Relaxed structures from a DFT study of an O vacancy holding one H in amorphous In-Zn oxide (In:Zn = 5:1)

They can include metastable forms and reference structures, such as a clean host or a free molecule. Learned potentials proposed many of the starting structures, and made any amorphous part.

A periodic cell (HIn60O101Zn12, charge +1), relaxed in r2SCAN:
174
Lattice="13.2382 0 0 0 13.2382 0 0 0 13.2382" pbc="T T T"
H 9.377 7.537 0.001
O 7.397 1.985 0.173
In 13.065 12.14 0.24
In 11.146 1.683 0.321
In 9.5 10.331 0.298
Zn 7.97 0.089 0.535
Zn 7.121 8.178 0.464
O 5.845 6.682 0.596
O 12.553 8.404 0.552
In 5.391 1.882 0.713
In 5.659 11.005 0.745
In 2.416 10.275 0.757
O 2.554 5.958 1.025
In 3.945 7.533 1.045
O 11.212 11.329 1.027
O 10.284 3.427 1.07
O 10.606 6.184 1.061
O 1.358 3.321 1.203
O 6.08 13.004 1.248
In 3.33 4.158 1.374
In 0.705 7.033 1.462
O 7.704 10.717 1.532
O 12.45 0.638 1.597
O 9.494 0.741 1.583
O 2.119 8.477 1.639
In 1.382 1.328 1.665
O 4.461 9.632 1.666
O 7.897 4.709 1.752
O 0.822 11.081 1.836
O 3.665 2.126 1.952
In 8.416 2.668 2.176
O 10.094 9.146 2.165
In 12.171 9.693 2.161
O 7.772 7.756 2.323
O 13.123 5.471 2.437
Zn 9.685 7.256 2.382
In 11.202 4.6 2.575
In 6.492 6.009 2.596
In 10.887 12.75 2.693
O 6.422 2.059 2.828
O 4.798 7.335 3.073
O 4.582 4.693 3.165
In 8.281 9.68 3.252
In 6.076 13.219 3.332
O 1.577 0.339 3.42
O 12.865 8.184 3.534
O 12.159 11.325 3.632
O 12.492 3.259 3.69
O 9.697 3.401 3.771
O 10.278 6.123 3.845
In 4.577 9.364 3.773
In 4.434 2.732 3.873
In 1.065 11.545 3.916
In 0.771 4.6 4.119
O 5.025 11.454 4.125
O 2.589 9.945 4.231
O 10.226 0.52 4.361
O 9.502 10.976 4.35
O 4.544 0.792 4.582
O 1.968 6.399 4.631
O 6.701 9.409 4.601
O 2.323 3.213 4.728
In 4.05 6.174 4.662
O 6.882 5.856 4.81
Zn 11.722 7.061 4.793
In 1.266 8.476 4.803
In 11.18 2.25 4.886
In 8.91 4.939 5
O 7.21 13.065 5.103
In 1.455 1.257 5.318
In 11.33 10.266 5.272
Zn 3.711 12.369 5.336
Zn 6.604 7.697 5.636
O 4.53 8.03 5.648
O 0.197 10.155 5.614
O 12.885 5.684 5.718
O 1.871 12.367 5.731
In 9.248 12.566 5.72
O 12.723 1.134 5.807
O 5.07 3.108 5.938
O 10.861 8.384 5.913
In 6.328 11.119 5.856
O 7.922 3.329 5.99
In 5.842 1.132 6.274
Zn 6.406 4.473 6.342
O 3.688 5.511 6.72
O 9.913 5.456 6.748
O 11.148 11.747 6.813
In 3.206 3.424 6.933
In 1.564 6.009 6.856
O 4.981 12.487 6.901
O 2.803 1.416 6.993
O 10.954 2.849 6.956
O 7.822 7.912 7.043
O 1.59 8.091 6.991
O 8.069 11.291 7.082
O 1.138 4.011 7.328
In 11.834 4.752 7.319
In 0.826 11.245 7.257
O 9.561 0.621 7.441
In 3.651 8.79 7.419
In 9.814 7.405 7.497
O 5.489 9.899 7.502
In 11.777 0.773 7.638
In 8.86 2.637 7.652
O 6.933 1.325 7.983
O 6.486 5.206 8.079
O 2.628 10.581 8.224
O 0.338 13.032 8.219
O 11.83 6.822 8.307
In 7.499 9.532 8.26
In 10.976 10.701 8.595
In 8.081 12.824 8.628
O 12.944 10.084 8.735
In 2.254 0.555 8.773
In 4.643 5.715 8.824
In 0.2 8.027 8.755
O 9.655 9.155 8.794
In 4.695 11.47 8.814
O 3.518 3.931 9.092
O 4.053 7.673 9.105
O 1.425 6.209 9.183
O 12.295 4.311 9.371
In 1.228 4.067 9.451
O 6.732 11.431 9.501
Zn 5.809 1.243 9.621
O 8.964 3.467 9.559
O 9.284 6.559 9.572
O 4.199 0.144 9.662
O 11.507 1.246 9.712
O 9.655 11.767 9.744
In 7.668 5.278 9.788
O 1.538 2.058 10.067
Zn 11.228 6.109 10.07
O 7.258 8.818 10.237
O 5.925 2.976 10.418
In 2.024 10.404 10.408
O 7.824 0.645 10.45
O 4.125 10.303 10.503
O 1.694 12.521 10.468
In 10.963 3.217 10.577
O 1.094 8.519 10.602
O 5.772 6.184 10.66
In 9.345 8.286 10.795
In 5.14 8.395 10.864
In 0.065 0.888 10.995
In 9.951 0.065 11.067
In 3.976 3.259 11.155
O 11.436 7.951 11.172
In 2.059 6.704 11.25
In 7.56 10.747 11.251
In 7.77 2.523 11.385
O 2.179 4.497 11.424
O 10.814 5.067 11.704
O 9.821 1.994 11.91
O 7.738 4.607 11.854
In 3.138 13.06 11.889
Zn 12.961 9.014 11.985
O 12.56 2.663 12.113
O 11.811 13.114 12.091
O 4.219 1.474 12.235
O 3.572 7.79 12.156
Zn 5.979 5.345 12.443
O 0.914 10.57 12.35
O 6.281 9.582 12.549
O 8.669 12.107 12.451
O 0.342 6.212 12.563
O 8.638 7.274 12.667
In 0.547 4.175 12.791
Zn 11.663 6.737 12.762
O 1.342 0.39 12.994
O 4.783 3.931 13.094
In 9.227 5.001 13.232
O 3.758 11.632 13.208

A periodic cell (HIn60O101Zn12, charge +1), relaxed in HSE06:
174
Lattice="13.2382 0 0 0 13.2382 0 0 0 13.2382" pbc="T T T"
H 9.373 7.519 0.001
O 7.378 1.97 0.158
In 13.046 12.135 0.225
In 11.124 1.694 0.316
In 9.5 10.328 0.272
Zn 7.963 0.086 0.538
Zn 7.123 8.174 0.47
O 5.842 6.68 0.613
O 12.564 8.382 0.569
In 5.388 1.877 0.711
In 5.644 10.992 0.749
In 2.401 10.302 0.759
In 3.945 7.531 1.034
O 11.206 11.322 1.017
O 10.277 3.427 1.085
O 2.575 5.947 1.117
O 10.597 6.166 1.06
O 1.379 3.303 1.177
O 6.071 12.979 1.264
In 3.345 4.148 1.388
In 0.717 7.009 1.465
O 2.112 8.469 1.512
O 7.698 10.677 1.503
O 12.423 0.645 1.578
O 9.489 0.742 1.583
In 1.331 1.33 1.673
O 7.878 4.703 1.743
O 4.443 9.641 1.675
O 0.813 11.097 1.826
O 3.696 2.143 1.969
O 10.088 9.144 2.147
In 8.409 2.675 2.182
In 12.159 9.68 2.155
O 7.776 7.751 2.339
Zn 9.686 7.25 2.379
O 13.122 5.481 2.476
In 11.201 4.601 2.583
In 6.495 6.016 2.608
In 10.896 12.754 2.679
O 6.438 2.042 2.822
O 4.795 7.344 3.077
O 4.591 4.696 3.199
In 8.281 9.684 3.236
In 6.065 13.219 3.335
O 1.533 0.351 3.42
O 12.861 8.206 3.558
O 12.152 11.31 3.614
O 12.471 3.279 3.716
O 9.684 3.402 3.776
O 10.285 6.116 3.845
In 4.566 9.371 3.775
In 4.441 2.738 3.886
In 1.056 11.54 3.906
O 5.016 11.453 4.141
In 0.756 4.605 4.157
O 2.557 9.921 4.176
O 10.259 0.501 4.361
O 9.493 10.955 4.357
O 4.559 0.802 4.582
O 6.701 9.427 4.586
O 2.307 3.208 4.731
In 4.032 6.196 4.654
O 1.959 6.409 4.656
O 6.91 5.863 4.812
Zn 11.715 7.058 4.811
In 1.251 8.483 4.828
In 11.165 2.252 4.894
In 8.924 4.945 5.012
O 7.215 13.055 5.087
In 1.44 1.256 5.323
In 11.335 10.265 5.261
Zn 3.715 12.39 5.353
Zn 6.621 7.712 5.622
O 4.521 8.048 5.647
O 0.201 10.174 5.615
O 1.866 12.364 5.708
In 9.255 12.556 5.708
O 12.721 1.179 5.836
O 12.895 5.683 5.755
O 10.878 8.399 5.932
In 6.329 11.119 5.854
O 5.081 3.083 5.952
O 7.948 3.353 6.014
In 5.864 1.115 6.267
Zn 6.413 4.469 6.345
O 3.708 5.496 6.703
O 9.927 5.512 6.734
O 11.127 11.729 6.792
O 10.94 2.881 6.946
In 3.218 3.416 6.933
In 1.592 6.01 6.867
O 4.994 12.488 6.9
O 2.769 1.421 7.001
O 7.832 7.948 7.042
O 1.6 8.085 7.002
O 8.057 11.304 7.083
O 1.185 4.027 7.337
In 11.81 4.779 7.333
In 0.838 11.246 7.253
O 9.576 0.626 7.416
In 3.666 8.792 7.43
In 9.815 7.439 7.508
O 5.493 9.913 7.508
In 11.782 0.788 7.645
In 8.867 2.626 7.66
O 6.949 1.305 7.969
O 6.506 5.186 8.095
O 2.629 10.577 8.217
O 0.34 13.021 8.207
O 11.827 6.844 8.327
In 7.499 9.546 8.267
In 10.985 10.7 8.574
In 8.112 12.821 8.624
O 12.94 10.076 8.707
In 2.245 0.558 8.782
In 4.671 5.692 8.823
In 0.206 8.032 8.751
O 9.651 9.178 8.814
In 4.707 11.471 8.818
O 3.535 3.93 9.099
O 4.088 7.644 9.072
O 1.418 6.212 9.196
In 1.231 4.067 9.44
O 12.298 4.313 9.361
O 8.974 3.479 9.548
O 6.743 11.453 9.516
O 4.193 0.136 9.638
Zn 5.817 1.227 9.6
O 9.274 6.593 9.586
O 11.521 1.272 9.702
O 9.714 11.818 9.703
In 7.689 5.292 9.796
O 1.507 2.055 10.055
Zn 11.212 6.131 10.083
O 7.241 8.831 10.232
O 7.869 0.667 10.422
O 5.917 2.932 10.442
In 2.03 10.412 10.408
O 4.119 10.263 10.47
O 1.7 12.526 10.479
In 10.962 3.226 10.569
O 1.101 8.529 10.596
O 5.797 6.17 10.651
In 9.348 8.316 10.816
In 5.135 8.368 10.84
In 0.042 0.903 10.99
In 9.941 0.063 11.075
In 3.985 3.258 11.163
In 2.042 6.697 11.238
O 11.43 7.943 11.197
In 7.521 10.731 11.267
In 7.772 2.519 11.381
O 2.179 4.484 11.408
O 10.804 5.056 11.7
O 9.827 1.996 11.902
O 7.749 4.594 11.851
In 3.101 13.075 11.921
Zn 12.968 9.004 11.999
O 12.553 2.665 12.118
O 3.601 7.698 12.125
O 11.809 13.118 12.078
O 4.181 1.479 12.254
O 0.905 10.579 12.343
Zn 5.986 5.347 12.449
O 8.643 12.103 12.434
O 6.254 9.58 12.549
O 0.362 6.18 12.583
O 8.634 7.269 12.67
In 0.572 4.146 12.77
Zn 11.672 6.716 12.77
O 1.321 0.384 13.018
O 4.774 3.931 13.09
In 9.225 4.99 13.235
O 3.753 11.616 13.18

A periodic cell (HIn60O101Zn12, charge +1), relaxed in r2SCAN:
174
Lattice="13.2382 0 0 0 13.2382 0 0 0 13.2382" pbc="T T T"
O 7.409 2.125 0.141
In 13.09 12.137 0.247
In 11.16 1.739 0.313
Zn 8.022 0.302 0.442
Zn 7.308 8.068 0.404
O 5.88 6.733 0.522
O 12.522 8.569 0.465
In 5.397 1.904 0.663
In 2.432 10.288 0.732
O 2.521 5.969 0.927
In 9.162 10.766 0.866
In 5.735 11.072 0.897
O 10.253 3.491 0.996
In 3.949 7.511 0.966
O 10.698 6.201 1.065
O 11.163 11.423 1.087
O 6.137 13.099 1.108
O 1.364 3.327 1.195
In 3.322 4.184 1.343
In 0.644 7.114 1.407
O 12.506 0.695 1.589
O 9.546 0.803 1.583
O 2.151 8.48 1.59
O 4.569 9.568 1.584
In 1.445 1.337 1.653
O 7.922 4.824 1.715
O 0.807 11.067 1.836
O 3.674 2.131 1.893
In 8.428 2.776 2.117
Zn 9.636 7.296 2.207
O 9.961 9.26 2.157
In 12.089 9.741 2.16
O 13.15 5.461 2.349
O 7.608 11.224 2.292
O 7.743 7.823 2.379
In 11.193 4.639 2.531
In 6.487 6.053 2.577
In 11.02 12.886 2.738
O 6.497 2.032 2.783
O 4.758 7.29 3.016
O 4.589 4.644 3.123
In 6.351 13.117 3.259
O 1.598 0.311 3.396
O 12.853 8.169 3.436
In 8.278 9.597 3.527
O 12.457 3.25 3.643
O 9.71 3.43 3.733
In 4.607 9.311 3.732
O 12.114 11.325 3.69
In 4.5 2.655 3.802
O 10.228 6.192 3.768
In 1.054 11.515 3.9
In 0.772 4.559 4.03
O 5.089 11.396 4.042
O 2.619 9.898 4.17
O 10.198 0.485 4.42
O 4.681 0.712 4.457
In 4.037 6.113 4.609
O 1.958 6.356 4.552
O 2.307 3.162 4.681
Zn 11.7 7.042 4.746
In 1.272 8.434 4.711
O 6.637 9.316 4.728
O 9.526 10.784 4.658
O 6.855 5.847 4.798
In 11.16 2.255 4.879
In 8.909 4.976 4.947
Zn 3.744 12.35 5.159
O 7.254 13.019 5.152
In 1.435 1.209 5.303
In 11.395 10.268 5.474
O 12.871 5.643 5.65
O 4.507 7.949 5.616
O 0.257 10.139 5.552
O 1.924 12.326 5.681
O 12.69 1.057 5.757
Zn 6.544 7.617 5.772
In 9.259 12.5 5.807
O 5.055 3.043 5.88
O 7.948 3.326 5.923
O 10.925 8.33 5.95
In 6.299 11.089 5.875
In 5.82 1.067 6.246
Zn 6.39 4.403 6.258
O 3.657 5.448 6.655
O 9.926 5.452 6.686
In 1.538 5.967 6.774
O 4.926 12.44 6.848
O 10.961 2.81 6.94
In 3.174 3.381 6.859
O 1.591 8.041 6.898
O 2.812 1.377 6.952
O 7.807 7.911 7.13
O 8.006 11.297 7.144
O 11.153 11.681 7.099
In 0.882 11.216 7.226
O 1.117 3.988 7.302
In 11.832 4.728 7.286
In 3.62 8.771 7.333
O 9.547 0.593 7.492
In 9.82 7.389 7.503
O 5.473 9.842 7.523
In 11.787 0.649 7.621
In 8.868 2.615 7.578
O 6.894 1.342 7.972
O 6.437 5.171 7.983
O 2.65 10.532 8.228
O 0.411 13.014 8.157
O 11.828 6.762 8.307
In 7.505 9.558 8.327
O 13.014 9.976 8.546
In 8.011 12.867 8.643
In 4.591 5.649 8.736
In 0.227 7.967 8.706
In 2.276 0.553 8.762
In 4.642 11.434 8.779
O 9.615 9.117 8.904
O 4.003 7.606 8.979
In 11.075 10.612 9.003
O 3.481 3.889 9.056
O 1.425 6.203 9.166
O 12.294 4.236 9.327
In 1.215 4.062 9.433
O 9.224 6.407 9.45
O 8.942 3.355 9.523
O 6.648 11.443 9.465
O 4.2 0.111 9.642
O 11.547 1.146 9.713
Zn 5.78 1.247 9.662
In 7.598 5.14 9.699
O 9.428 11.708 9.87
O 1.573 2.054 10.06
Zn 11.235 6.073 10.066
O 5.923 3.036 10.37
O 7.195 8.966 10.415
In 2.021 10.365 10.423
O 4.145 10.236 10.516
O 1.729 12.501 10.459
O 7.62 0.551 10.556
In 10.964 3.175 10.551
O 5.747 6.165 10.567
O 0.994 8.534 10.613
In 5.073 8.284 10.667
In 9.181 8.021 10.76
H 11.755 10.549 10.875
In 10.096 0.012 11.049
In 0.142 0.909 11.048
In 3.948 3.283 11.129
O 11.301 7.9 11.102
In 7.612 11.031 11.196
In 7.783 2.517 11.335
In 1.958 6.727 11.279
O 2.12 4.514 11.415
O 10.797 5.009 11.638
O 7.742 4.613 11.793
Zn 12.7 9.288 11.802
O 9.816 1.91 11.86
In 3.187 13.027 11.882
O 12.573 2.685 12.108
O 3.585 7.77 12.073
O 4.245 1.48 12.169
O 11.874 13.177 12.153
Zn 6.002 5.358 12.391
O 0.996 10.613 12.365
O 8.812 12.15 12.547
O 0.256 6.263 12.57
O 8.739 7.314 12.637
In 0.495 4.241 12.836
Zn 11.579 6.948 12.772
O 1.397 0.381 12.992
O 4.773 3.962 13.052
In 9.237 5.184 13.138
O 7.263 10 13.058
O 3.849 11.616 13.223

A periodic cell (HIn60O101Zn12, charge +1), relaxed in HSE06:
174
Lattice="13.2382 0 0 0 13.2382 0 0 0 13.2382" pbc="T T T"
O 7.385 2.106 0.13
In 13.066 12.142 0.234
In 11.134 1.751 0.307
Zn 7.319 8.066 0.409
Zn 8.007 0.293 0.465
O 5.88 6.739 0.533
O 12.535 8.546 0.49
In 5.385 1.897 0.658
In 2.407 10.311 0.724
In 9.163 10.775 0.864
In 5.726 11.065 0.877
O 10.244 3.493 1.009
O 2.547 5.968 1.014
In 3.955 7.516 0.957
O 10.683 6.186 1.065
O 11.161 11.421 1.091
O 6.108 13.083 1.126
O 1.38 3.317 1.162
In 3.332 4.177 1.358
In 0.665 7.092 1.422
O 2.151 8.482 1.489
O 12.477 0.709 1.57
O 9.541 0.806 1.584
O 4.573 9.578 1.59
In 1.403 1.346 1.659
O 7.897 4.822 1.701
O 0.797 11.09 1.825
O 3.693 2.147 1.908
In 8.418 2.789 2.117
O 9.959 9.272 2.147
Zn 9.646 7.299 2.218
In 12.088 9.736 2.161
O 7.619 11.225 2.275
O 13.146 5.475 2.395
O 7.755 7.83 2.387
In 11.19 4.64 2.536
In 6.496 6.07 2.586
In 11.026 12.891 2.729
O 6.509 2.018 2.779
O 4.766 7.3 3.02
O 4.588 4.648 3.153
In 6.325 13.114 3.262
O 1.546 0.329 3.396
O 12.861 8.19 3.455
In 8.277 9.618 3.516
O 12.432 3.274 3.673
O 9.693 3.432 3.734
In 4.596 9.321 3.727
O 12.11 11.32 3.681
In 4.533 2.661 3.802
O 10.239 6.185 3.769
In 1.045 11.515 3.891
In 0.75 4.569 4.073
O 2.593 9.883 4.124
O 5.079 11.393 4.06
O 10.233 0.47 4.424
O 4.687 0.72 4.455
In 4.019 6.136 4.599
O 1.951 6.372 4.576
O 2.277 3.164 4.694
In 1.261 8.446 4.737
O 6.641 9.334 4.714
O 9.524 10.774 4.675
O 6.886 5.851 4.795
Zn 11.695 7.044 4.763
In 11.145 2.261 4.892
In 8.924 4.977 4.957
O 7.249 13.009 5.137
Zn 3.743 12.365 5.176
In 1.417 1.211 5.308
In 11.399 10.281 5.481
O 4.503 7.967 5.611
O 0.258 10.157 5.556
O 12.883 5.65 5.687
O 1.913 12.328 5.66
O 12.686 1.102 5.797
Zn 6.564 7.63 5.751
In 9.247 12.501 5.788
O 5.063 3.02 5.886
O 7.973 3.347 5.949
In 6.293 11.084 5.878
O 10.945 8.352 5.964
In 5.826 1.049 6.243
Zn 6.398 4.396 6.258
O 3.675 5.436 6.639
O 9.95 5.508 6.662
In 3.176 3.376 6.841
In 1.564 5.973 6.782
O 4.933 12.435 6.847
O 10.936 2.845 6.928
O 1.607 8.038 6.91
O 2.778 1.385 6.959
O 7.819 7.932 7.124
O 7.994 11.301 7.143
O 11.153 11.674 7.114
In 0.898 11.21 7.226
O 1.156 4.012 7.312
In 11.813 4.748 7.296
In 3.639 8.768 7.342
O 9.551 0.586 7.468
In 9.829 7.417 7.503
O 5.481 9.851 7.533
In 11.789 0.619 7.624
In 8.873 2.598 7.587
O 6.904 1.312 7.956
O 6.452 5.135 8.001
O 2.661 10.528 8.219
O 0.421 12.996 8.156
O 11.832 6.777 8.323
In 7.511 9.562 8.324
O 13.016 9.965 8.526
In 8.031 12.853 8.636
In 4.615 5.619 8.732
In 0.235 7.97 8.704
In 2.27 0.558 8.769
In 4.651 11.431 8.789
O 4.043 7.573 8.945
O 9.617 9.122 8.916
In 11.085 10.603 9.01
O 3.493 3.883 9.065
O 1.419 6.207 9.187
O 12.297 4.231 9.317
In 1.222 4.061 9.422
O 9.223 6.419 9.444
O 8.945 3.362 9.513
O 6.65 11.466 9.487
O 4.195 0.106 9.618
Zn 5.79 1.23 9.637
O 11.528 1.144 9.7
In 7.619 5.148 9.702
O 9.435 11.703 9.877
O 1.526 2.046 10.043
Zn 11.233 6.085 10.073
O 5.916 2.99 10.396
O 7.2 8.969 10.402
In 2.025 10.372 10.421
O 7.701 0.574 10.526
In 10.96 3.183 10.539
O 4.135 10.19 10.488
O 1.738 12.502 10.468
O 5.769 6.154 10.557
In 5.07 8.255 10.643
O 1.01 8.541 10.606
In 9.184 8.015 10.758
H 11.751 10.559 10.846
In 10.063 0.028 11.046
In 0.105 0.912 11.03
In 3.959 3.282 11.137
O 11.294 7.898 11.13
In 7.633 11.009 11.187
In 7.784 2.518 11.335
In 1.951 6.72 11.27
O 2.124 4.501 11.401
O 10.787 5.002 11.629
O 7.747 4.603 11.788
Zn 12.717 9.263 11.816
O 9.822 1.927 11.856
In 3.145 13.04 11.913
O 3.609 7.692 12.048
O 12.561 2.681 12.104
O 11.859 13.171 12.13
O 4.202 1.482 12.187
Zn 6.006 5.362 12.398
O 0.978 10.624 12.357
O 8.794 12.144 12.549
O 0.284 6.233 12.589
O 8.728 7.302 12.618
In 0.517 4.209 12.801
Zn 11.596 6.93 12.788
O 1.371 0.378 13.013
O 7.256 10.006 13.05
O 4.763 3.962 13.05
In 9.234 5.182 13.134
O 3.836 11.595 13.193
